Relaxed structures: F-43m BeSe(110) on Pna21 BeSiN2(010)

4 cells of BeSe(110) on 3 of BeSiN2(010), with [001] along [100]; the film is strained by −3.6% and −3.9% in the plane and +2.1% along its normal. The learned potential PET-MAD placed the film on the substrate, for up to three pairs of terminations. DFT then relaxed up to 6 Å on each side of the interface, with the rest of the substrate held and the rest of the film rigid, and the same atoms of each slab alone.

The strained slab of F-43m BeSe(110) alone (40 Be and 40 Se atoms), relaxed in r2SCAN+rVV10:
80
Lattice="0 4.9695 0 -14.0166 0 0 0 0 30.24" pbc="T T F"
Se -13.873 1.657 6.591
Se -10.369 1.657 6.591
Se -6.865 1.657 6.591
Se -3.361 1.657 6.591
Be -12.121 0.626 7.166
Be -8.617 0.626 7.166
Be -5.113 0.626 7.166
Be -1.609 0.626 7.166
Be -13.873 2.743 8.539
Be -10.369 2.743 8.539
Be -6.865 2.743 8.539
Be -3.361 2.743 8.539
Se -12.121 4.036 8.639
Se -8.617 4.036 8.639
Se -5.113 4.036 8.639
Se -1.609 4.036 8.639
Be -12.121 0.278 10.495
Be -8.617 0.278 10.495
Be -5.113 0.278 10.495
Be -1.609 0.278 10.495
Se -13.873 1.564 10.457
Se -10.369 1.564 10.457
Se -6.865 1.564 10.457
Se -3.361 1.564 10.457
Be -13.873 2.755 12.33
Be -10.369 2.755 12.33
Be -6.865 2.755 12.33
Be -3.361 2.755 12.33
Se -12.121 4.035 12.33
Se -8.617 4.035 12.33
Se -5.113 4.035 12.33
Se -1.609 4.035 12.33
Be -12.121 0.27 14.19
Be -8.617 0.27 14.19
Be -5.113 0.27 14.19
Be -1.609 0.27 14.19
Se -13.873 1.551 14.19
Se -10.369 1.551 14.19
Se -6.865 1.551 14.19
Se -3.361 1.551 14.19
Be -13.873 2.755 16.051
Be -10.369 2.755 16.051
Be -6.865 2.755 16.051
Be -3.361 2.755 16.051
Se -12.121 4.035 16.051
Se -8.617 4.035 16.051
Se -5.113 4.035 16.051
Se -1.609 4.035 16.051
Be -12.121 0.27 17.911
Be -8.617 0.27 17.911
Be -5.113 0.27 17.911
Be -1.609 0.27 17.911
Se -13.873 1.551 17.911
Se -10.369 1.551 17.911
Se -6.865 1.551 17.911
Se -3.361 1.551 17.911
Be -13.873 2.763 19.741
Be -10.369 2.763 19.741
Be -6.864 2.763 19.741
Be -3.36 2.763 19.741
Se -12.121 4.046 19.777
Se -8.617 4.046 19.777
Se -5.113 4.046 19.777
Se -1.609 4.046 19.777
Se -13.873 1.551 21.593
Se -10.369 1.551 21.593
Se -6.864 1.551 21.593
Se -3.36 1.551 21.593
Be -12.12 0.257 21.689
Be -8.616 0.257 21.689
Be -5.112 0.257 21.689
Be -1.608 0.257 21.689
Be -13.873 3.125 23.054
Be -10.369 3.125 23.054
Be -6.864 3.125 23.054
Be -3.36 3.125 23.054
Se -12.12 4.147 23.637
Se -8.616 4.147 23.637
Se -5.112 4.147 23.637
Se -1.608 4.147 23.637

The interface (76 Be, 72 N, 40 Se and 36 Si atoms), relaxed in r2SCAN+rVV10:
224
Lattice="0 4.9695 0 -14.0166 0 0 0 0 48" pbc="T T F"
N -13.432 2.895 6.748
N -8.76 2.895 6.748
N -4.087 2.895 6.748
N -11.046 4.52 6.815
N -6.373 4.52 6.815
N -1.701 4.52 6.815
Si -11.831 3.055 6.977
Si -7.159 3.055 6.977
Si -2.487 3.055 6.977
Be -9.44 4.339 6.97
Be -4.768 4.339 6.97
Be -0.096 4.339 6.97
Be -14.013 2.042 8.088
N -11.097 2.042 8.137
Be -9.341 2.042 8.088
N -6.425 2.042 8.137
Be -4.668 2.042 8.088
N -1.753 2.042 8.137
N -13.422 0.374 8.189
Si -11.676 0.424 8.16
N -8.75 0.374 8.189
Si -7.004 0.424 8.16
N -4.078 0.374 8.189
Si -2.332 0.424 8.16
N -13.448 2.905 9.64
N -8.776 2.905 9.64
N -4.103 2.905 9.64
Si -14.013 4.543 9.631
Si -9.341 4.543 9.631
Si -4.669 4.543 9.631
N -11.092 4.585 9.605
N -6.42 4.585 9.605
N -1.748 4.585 9.605
Be -11.687 2.905 9.662
Be -7.014 2.905 9.662
Be -2.342 2.905 9.662
N -13.452 0.425 11.034
Be -11.679 0.41 11.046
N -8.78 0.425 11.034
Be -7.007 0.41 11.046
N -4.108 0.425 11.034
Be -2.335 0.41 11.046
Si -14.014 2.063 11.047
Si -9.342 2.063 11.047
Si -4.669 2.063 11.047
N -11.09 2.091 11.064
N -6.418 2.091 11.064
N -1.746 2.091 11.064
N -13.426 2.878 12.465
Si -11.678 2.907 12.483
N -8.754 2.878 12.465
Si -7.006 2.907 12.483
N -4.082 2.878 12.465
Si -2.333 2.907 12.483
N -11.116 4.547 12.5
N -6.444 4.547 12.5
N -1.772 4.547 12.5
Be -14.015 4.559 12.484
Be -9.343 4.559 12.484
Be -4.671 4.559 12.484
N -13.426 0.394 13.934
Si -11.678 0.422 13.917
N -8.754 0.394 13.934
Si -7.006 0.422 13.917
N -4.082 0.394 13.934
Si -2.333 0.422 13.917
Be -14.015 2.075 13.915
N -11.116 2.062 13.899
Be -9.343 2.075 13.915
N -6.444 2.062 13.899
Be -4.671 2.075 13.915
N -1.772 2.062 13.899
N -11.09 4.576 15.335
N -6.418 4.576 15.335
N -1.746 4.576 15.335
N -13.452 2.907 15.37
Be -11.679 2.895 15.353
N -8.78 2.907 15.37
Be -7.007 2.895 15.353
N -4.108 2.907 15.37
Be -2.335 2.895 15.353
Si -14.014 4.548 15.352
Si -9.342 4.548 15.352
Si -4.669 4.548 15.352
N -13.452 0.422 16.768
Be -11.679 0.41 16.785
N -8.78 0.422 16.768
Be -7.007 0.41 16.785
N -4.108 0.422 16.768
Be -2.335 0.41 16.785
Si -14.014 2.063 16.786
N -11.09 2.091 16.803
Si -9.342 2.063 16.786
N -6.418 2.091 16.803
Si -4.669 2.063 16.786
N -1.746 2.091 16.803
N -13.432 2.885 18.197
Si -11.683 2.905 18.216
N -8.748 2.885 18.196
Si -7.001 2.909 18.223
N -4.082 2.877 18.218
Si -2.327 2.902 18.247
N -11.114 4.541 18.212
N -6.432 4.547 18.23
Be -9.342 4.56 18.204
Be -4.663 4.56 18.226
Be -0.006 4.563 18.212
N -1.778 4.548 18.253
N -13.44 0.403 19.618
Si -11.69 0.417 19.61
N -8.753 0.405 19.615
Si -7.009 0.424 19.63
N -11.114 2.054 19.622
Be -9.345 2.08 19.624
Be -4.671 2.07 19.642
Be 0.001 2.083 19.641
N -4.086 0.404 19.671
Si -2.332 0.423 19.679
N -6.435 2.068 19.652
N -1.781 2.07 19.686
N -11.077 4.548 21.02
Be -11.674 2.894 21.11
Be -7.055 2.912 21.13
N -13.425 2.966 21.068
N -8.78 2.961 21.078
Si -14.002 4.594 21.085
Si -9.337 4.592 21.066
N -6.414 4.572 21.066
Si -4.665 4.624 21.14
N -1.742 4.585 21.121
N -4.103 2.997 21.234
Be -2.301 2.918 21.273
Be -11.741 0.527 22.211
Be -7.123 0.522 22.271
N -13.322 0.507 22.356
N -8.709 0.524 22.364
N -4.045 0.599 22.429
Be -2.381 0.562 22.44
Si -13.936 2.05 22.424
Si -4.858 2.042 22.431
Si -9.405 2.053 22.411
N -11.087 1.968 22.494
N -6.54 2.008 22.598
N -1.59 2.007 22.689
Be -11.23 2.285 24.12
Be -7.199 2.38 24.141
Be -1.235 2.339 24.327
Se -13.09 3.316 24.37
Se -9.254 3.329 24.385
Se -5.821 3.942 24.511
Se -2.461 4.003 24.581
Be -4.123 2.887 25.103
Se -11.182 0.952 26.087
Se -7.608 1.121 26.192
Be -13.012 4.733 26.218
Se -0.689 1.156 26.272
Be -9.35 4.777 26.266
Se -4.149 1.247 26.468
Be -5.87 4.901 26.474
Be -2.405 4.919 26.513
Be -11.173 2.228 28.035
Be -7.667 2.285 28.115
Se -12.902 3.58 28.123
Se -9.42 3.559 28.114
Be -0.629 2.312 28.154
Se -5.929 3.608 28.218
Se -2.384 3.607 28.236
Be -4.156 2.399 28.293
Se -11.162 1.11 30.024
Se -7.658 1.11 30.024
Se -4.154 1.11 30.024
Se -0.65 1.11 30.024
Be -12.914 4.799 30.024
Be -9.41 4.799 30.024
Be -5.906 4.799 30.024
Be -2.402 4.799 30.024
Be -11.162 2.314 31.885
Be -7.658 2.314 31.885
Be -4.154 2.314 31.885
Be -0.65 2.314 31.885
Se -12.914 3.595 31.885
Se -9.41 3.595 31.885
Se -5.906 3.595 31.885
Se -2.402 3.595 31.885
Se -11.162 1.11 33.745
Se -7.658 1.11 33.745
Se -4.154 1.11 33.745
Se -0.65 1.11 33.745
Be -12.914 4.799 33.745
Be -9.41 4.799 33.745
Be -5.906 4.799 33.745
Be -2.402 4.799 33.745
Be -11.162 2.314 35.606
Be -7.658 2.314 35.606
Be -4.154 2.314 35.606
Be -0.65 2.314 35.606
Se -12.914 3.595 35.606
Se -9.41 3.595 35.606
Se -5.906 3.595 35.606
Se -2.402 3.595 35.606
Be -12.914 4.807 37.435
Be -9.41 4.807 37.435
Be -5.905 4.807 37.435
Be -2.401 4.807 37.435
Se -11.162 1.121 37.471
Se -7.658 1.121 37.471
Se -4.154 1.121 37.471
Se -0.65 1.121 37.471
Se -12.914 3.595 39.288
Se -9.41 3.595 39.288
Se -5.905 3.595 39.288
Se -2.401 3.595 39.288
Be -11.161 2.301 39.384
Be -7.657 2.301 39.384
Be -4.153 2.301 39.384
Be -0.648 2.301 39.384
Be -12.914 0.2 40.749
Be -9.409 0.2 40.749
Be -5.905 0.2 40.749
Be -2.401 0.2 40.749
Se -11.161 1.222 41.332
Se -7.657 1.222 41.332
Se -4.153 1.222 41.332
Se -0.649 1.222 41.332
